Relaxed structures from a DFT study of a free-standing 1.17 nm thick (110) film of Ta (Im-3m); 5 atomic layers, with 6.5 N atoms/nm² adsorbed in an ordered layer on the top face

They can include metastable forms, forms that only their symmetry keeps from distorting, and reference structures, such as a clean host or a free molecule. Many lattices were held, and may come from another functional.

A film (1 N and 10 Ta atoms), relaxed in PBEsol:
11
Lattice="1.9103 2.7016 0 -3.8206 2.7016 0 0 0 24.4" pbc="T T F"
Ta -3.716 2.681 7.755
Ta -0.866 2.692 7.753
Ta -1.819 1.34 9.949
Ta -2.772 4.04 9.945
Ta -0.875 2.699 12.24
Ta -3.738 2.698 12.271
Ta -1.817 1.337 14.442
Ta -2.754 4.025 14.646
Ta -0.757 2.61 16.776
Ta -3.607 2.599 16.948
N -1.341 0.996 17.766

A film (1 N and 10 Ta atoms), relaxed in PBEsol:
11
Lattice="1.9103 2.7016 0 -3.8206 2.7016 0 0 0 24.4" pbc="T T F"
Ta -3.799 2.698 7.691
Ta -0.949 2.709 7.691
Ta -1.888 1.347 9.879
Ta -2.842 4.047 9.885
Ta -3.776 2.682 12.174
Ta -0.911 2.682 12.206
Ta -2.82 4.031 14.368
Ta -1.881 1.341 14.582
Ta -0.037 0.038 16.697
Ta -1.004 2.747 16.89
N 0.569 1.635 17.694

A film (1 N and 10 Ta atoms), relaxed in r2SCAN:
11
Lattice="1.9103 2.7016 0 -3.8206 2.7016 0 0 0 24.4" pbc="T T F"
Ta -3.802 2.7 7.609
Ta -0.932 2.697 7.607
Ta -1.884 1.343 9.835
Ta -2.839 4.045 9.842
Ta -3.778 2.683 12.168
Ta -0.915 2.685 12.201
Ta -2.823 4.034 14.395
Ta -1.88 1.341 14.609
Ta -0.045 0.043 16.763
Ta -1.012 2.753 16.963
N 0.572 1.633 17.764
